Relaxed surfaces of InNiRh2B (P4/mmm)

Miller indices refer to the conventional cell with roughly a = 4.1 Å, c = 3.9 Å. A slab's termination, or an adsorbate's site, needn't be the most stable one. Unless it was free, the lattice is the bulk crystal's, which may come from another functional.

A (100) slab (4 B, 4 In, 4 Ni and 8 Rh atoms), relaxed in r2SCAN with the first 10 atoms held:
20
Lattice="3.8868 0 0 0 4.1088 0 0 0 28.7207" pbc="T T F"
In 0 0 11.279
Rh 1.943 2.054 11.279
Rh 1.943 0 13.333
Ni 0 2.054 13.333
B 1.943 2.054 13.333
In 0 0 15.388
Rh 1.943 2.054 15.388
Rh 1.943 0 17.442
Ni 0 2.054 17.442
B 1.943 2.054 17.442
In 0 0 7.226
Rh 1.943 2.054 7.238
B 1.943 2.054 9.173
Rh 1.943 0 9.264
Ni 0 2.054 9.273
In 0 0 19.475
Rh 1.943 2.054 19.48
Ni 0 2.054 21.338
Rh 1.943 0 21.43
B 1.943 2.054 21.673

A (001) slab (4 B, 4 In, 4 Ni and 8 Rh atoms), relaxed in r2SCAN with the first 10 atoms held:
20
Lattice="4.1088 0 0 0 4.1088 0 0 0 27.9439" pbc="T T F"
Rh 2.054 0 11.057
Rh 0 2.054 11.057
B 2.054 2.054 11.057
In 0 0 13
Ni 2.054 2.054 13
Rh 2.054 0 14.944
Rh 0 2.054 14.944
B 2.054 2.054 14.944
In 0 0 16.887
Ni 2.054 2.054 16.887
B 2.054 2.054 7.012
Rh 2.054 0 7.342
Rh 0 2.054 7.342
In 0 0 9.119
Ni 2.054 2.054 9.117
Rh 2.054 0 18.834
Rh 0 2.054 18.834
B 2.054 2.054 18.839
In 0 0 20.736
Ni 2.054 2.054 20.705

A (101) slab (12 B, 12 In, 12 Ni and 24 Rh atoms), relaxed in r2SCAN:
60
Lattice="5.6559 0 0 0 8.2175 0 0 0 31.2816" pbc="T T F"
Rh 4.447 6.163 7.386
Ni 1.268 6.163 7.565
B 2.805 2.054 8.426
B 2.881 6.163 8.5
In 5.63 0.065 8.602
In 5.63 4.044 8.602
Rh 2.835 0.073 8.695
Rh 2.835 4.036 8.695
Rh 1.328 2.054 9.945
Ni 4.158 2.054 9.918
Ni 4.193 6.163 9.994
Rh 1.37 6.163 10.067
In 2.659 0.023 11.427
Rh 5.49 0.019 11.411
B 5.487 2.054 11.364
In 2.659 4.085 11.427
Rh 5.49 4.09 11.411
B 5.515 6.163 11.407
Ni 1.154 2.054 12.82
Rh 4.017 2.054 12.833
Ni 1.158 6.163 12.846
Rh 3.983 6.163 12.779
Rh 2.512 0 14.234
B 2.507 2.054 14.215
Rh 2.512 4.108 14.234
In 5.336 4.116 14.23
B 2.524 6.163 14.232
In 5.336 8.21 14.23
Rh 1.009 2.054 15.633
Rh 1.034 6.163 15.649
Ni 3.883 6.163 15.617
Ni 3.817 2.054 15.665
Rh 5.188 0 17.048
B 5.176 2.054 17.05
Rh 5.188 4.109 17.048
In 2.363 0.007 17.052
In 2.363 4.101 17.052
B 5.193 6.163 17.067
Ni 0.886 2.054 18.435
Rh 3.682 6.163 18.449
Rh 3.716 2.054 18.503
Ni 0.89 6.163 18.461
B 2.185 2.054 19.875
Rh 2.209 4.127 19.87
In 5.04 4.132 19.855
B 2.213 6.163 19.918
Rh 2.209 8.199 19.87
In 5.04 8.194 19.855
Rh 0.673 2.054 21.214
Ni 3.507 2.054 21.288
Rh 0.716 6.163 21.337
Ni 3.541 6.163 21.363
Rh 4.865 4.182 22.587
Rh 4.865 8.144 22.587
In 2.069 4.173 22.679
In 2.069 8.153 22.679
B 4.818 2.054 22.782
B 4.895 6.163 22.855
Ni 0.776 2.054 23.717
Rh 3.253 2.054 23.896

A (111) slab (12 B, 12 In, 12 Ni and 24 Rh atoms), relaxed in r2SCAN:
60
Lattice="5.6559 0 0 0.3137 9.9709 0 0 0 28.3025" pbc="T T F"
B 0.579 9.819 7.251
In 0.356 3.261 8.276
In 3.276 8.13 8.322
Ni 4.525 0.613 8.377
Rh 1.514 0.737 8.433
Rh 3.153 3.293 8.45
Rh 0.417 8.262 8.405
Ni 1.94 5.618 8.532
Rh 4.561 5.651 8.457
B 3.163 1.574 9.378
B 0.446 6.425 9.386
Rh 4.703 2.269 10.623
Rh 3.481 9.796 10.602
Ni 1.888 2.327 10.701
Rh 0.48 4.78 10.696
Ni 4.8 7.247 10.678
Rh 1.949 7.262 10.655
In 0.65 9.753 10.718
In 3.323 4.772 10.753
B 0.485 3.084 11.82
B 3.446 8.107 11.769
In 3.309 1.423 12.948
Rh 0.477 1.408 13
Rh 1.934 3.919 13.034
Ni 4.781 3.878 12.991
In 0.612 6.401 12.977
Rh 3.435 6.422 13.002
Ni 2.115 8.892 12.963
Rh 4.925 8.892 12.989
B 3.463 4.723 14.15
B 0.776 9.67 14.152
Rh 1.992 0.502 15.269
Ni 4.801 0.544 15.312
Rh 3.449 3.014 15.302
Ni 2.125 5.501 15.34
Rh 4.97 5.5 15.314
Rh 0.805 7.971 15.3
In 3.628 7.992 15.326
In 0.617 2.999 15.355
B 3.441 1.338 16.482
B 0.794 6.285 16.533
In 0.917 9.621 17.55
Ni 2.038 2.095 17.601
In 3.589 4.64 17.584
Rh 2.291 7.13 17.647
Ni 5.096 7.146 17.624
Rh 3.76 9.613 17.607
Rh 4.879 2.153 17.68
Rh 0.759 4.597 17.7
B 0.763 2.848 18.924
B 3.793 7.968 18.917
Rh 5.335 8.742 19.845
Ni 2.3 8.775 19.771
Rh 0.773 1.129 19.852
Rh 2.412 3.685 19.87
Ni 5.057 3.809 19.926
Rh 3.823 6.131 19.898
In 3.57 1.161 20.026
In 0.963 6.263 19.981
B 3.661 4.574 21.051

A (001) slab (16 B, 16 In, 16 Ni and 32 Rh atoms), relaxed in r2SCAN:
80
Lattice="5.8107 0 0 0 11.6213 0 0 0 29.8873" pbc="T T F"
Ni 2.905 0.241 7.299
Ni 0 2.664 7.299
In 2.905 2.907 7.343
In 0 11.62 7.343
B 2.905 5.912 8.861
B 0 8.615 8.861
B 0 2.993 9.115
B 2.905 11.534 9.115
Rh 1.453 1.453 9.231
Rh 4.358 1.453 9.231
Rh 1.498 4.384 9.167
Rh 4.312 4.384 9.167
Rh 1.407 10.143 9.167
Rh 4.404 10.143 9.167
Rh 1.453 7.263 9.326
Rh 4.358 7.263 9.326
Ni 2.905 5.73 11.021
Ni 0 8.797 11.021
Ni 2.905 0.027 11.084
Ni 0 2.879 11.084
In 2.905 2.937 11.09
In 0 5.769 11.06
In 2.905 8.758 11.06
In 0 11.59 11.09
B 2.905 5.813 12.948
B 0 8.714 12.948
Rh 1.453 1.453 13.017
Rh 4.358 1.453 13.017
B 0 2.908 13.025
Rh 1.452 4.357 13.034
Rh 4.359 4.357 13.034
Rh 1.453 7.263 12.968
Rh 4.358 7.263 12.968
Rh 1.453 10.169 13.034
Rh 4.357 10.169 13.034
B 2.905 11.619 13.025
In 0 5.83 14.929
Ni 2.905 5.833 14.913
Ni 0 8.693 14.913
In 2.905 8.696 14.929
In 0 0.02 14.958
Ni 2.905 0.023 14.974
Ni 0 2.883 14.974
In 2.905 2.886 14.958
B 2.905 0.002 16.94
Rh 1.453 1.453 16.919
Rh 4.358 1.453 16.919
B 0 2.903 16.94
Rh 1.453 4.359 16.853
Rh 4.357 4.359 16.853
B 2.905 5.808 16.862
Rh 1.453 7.263 16.871
Rh 4.358 7.263 16.871
B 0 8.718 16.862
Rh 1.452 10.168 16.853
Rh 4.359 10.168 16.853
In 2.905 2.947 18.828
In 0 5.779 18.797
Ni 2.905 5.837 18.803
Ni 0 8.689 18.803
In 2.905 8.747 18.797
In 0 11.579 18.828
Ni 0 2.986 18.867
Ni 2.905 11.541 18.867
Rh 1.453 1.453 20.561
Rh 4.358 1.453 20.561
Rh 1.407 4.332 20.72
Rh 4.404 4.332 20.72
Rh 1.453 7.263 20.657
Rh 4.358 7.263 20.657
Rh 1.498 10.194 20.72
Rh 4.312 10.194 20.72
B 2.905 5.723 20.773
B 0 8.804 20.773
B 2.905 0.101 21.027
B 0 2.804 21.027
In 0 5.809 22.544
In 2.905 8.718 22.544
Ni 2.905 6.052 22.588
Ni 0 8.475 22.588

A (100) slab (16 B, 16 In, 16 Ni and 32 Rh atoms), relaxed in r2SCAN:
80
Lattice="5.6559 0 0 0.6275 11.2944 0 0 0 30.7751" pbc="T T F"
Rh 2.806 0.195 7.285
Rh 0.179 2.628 7.285
In 2.999 2.884 7.387
In 6.269 11.234 7.387
B 3.139 5.72 9.004
B 0.474 8.398 9.004
B 0.163 2.905 9.176
B 3.449 11.213 9.176
Rh 4.32 1.412 9.336
Rh 1.692 4.307 9.301
Ni 4.412 4.26 9.347
Rh 1.92 9.811 9.301
Ni 4.857 9.858 9.347
Ni 1.492 1.412 9.352
Rh 4.634 7.059 9.356
Ni 1.806 7.059 9.472
Rh 2.841 0.018 11.294
In 2.965 2.83 11.322
Rh 5.8 2.806 11.294
Rh 3.148 5.62 11.277
In 5.957 5.643 11.311
In 3.311 8.475 11.311
Rh 6.12 8.498 11.277
In 0.648 11.288 11.322
B 0.157 2.825 13.336
Rh 1.644 4.239 13.344
B 3.142 5.648 13.293
Rh 4.634 7.059 13.338
B 0.47 8.47 13.293
Rh 1.968 9.879 13.344
B 3.455 11.293 13.336
Ni 1.492 1.412 13.38
Rh 4.32 1.412 13.36
Ni 4.475 4.231 13.381
Ni 1.806 7.059 13.35
Ni 4.794 9.887 13.381
Rh 2.821 0.004 15.401
Rh 0.163 2.819 15.401
In 2.987 2.825 15.392
In 5.967 5.645 15.383
Rh 3.135 5.651 15.374
Rh 0.477 8.467 15.374
In 3.301 8.473 15.383
In 6.281 11.293 15.392
Ni 1.492 1.412 17.425
Rh 4.32 1.412 17.437
Rh 1.655 4.231 17.431
Ni 4.48 4.24 17.394
B 3.142 5.646 17.439
Ni 1.806 7.059 17.395
Rh 4.634 7.059 17.415
B 0.471 8.472 17.439
Rh 1.958 9.887 17.431
Ni 4.788 9.878 17.394
B 2.828 0.001 17.482
B 0.156 2.823 17.482
In 2.998 2.828 19.464
Rh 5.806 2.851 19.498
In 0.334 5.641 19.453
Rh 3.155 5.665 19.481
In 3.278 8.477 19.453
Rh 6.114 8.453 19.481
Rh 3.462 11.267 19.498
In 6.271 11.29 19.464
Ni 1.492 1.412 21.303
Rh 4.32 1.412 21.419
Ni 4.543 4.211 21.428
Ni 1.806 7.059 21.423
Rh 4.634 7.059 21.439
Ni 4.725 9.907 21.428
Rh 1.606 4.164 21.475
Rh 2.006 9.954 21.475
B 3.136 5.566 21.599
B 0.477 8.552 21.599
B 2.825 0.072 21.771
B 0.16 2.751 21.771
In 5.955 5.587 23.388
In 3.313 8.531 23.388
Rh 3.119 5.842 23.49
Rh 0.493 8.276 23.49
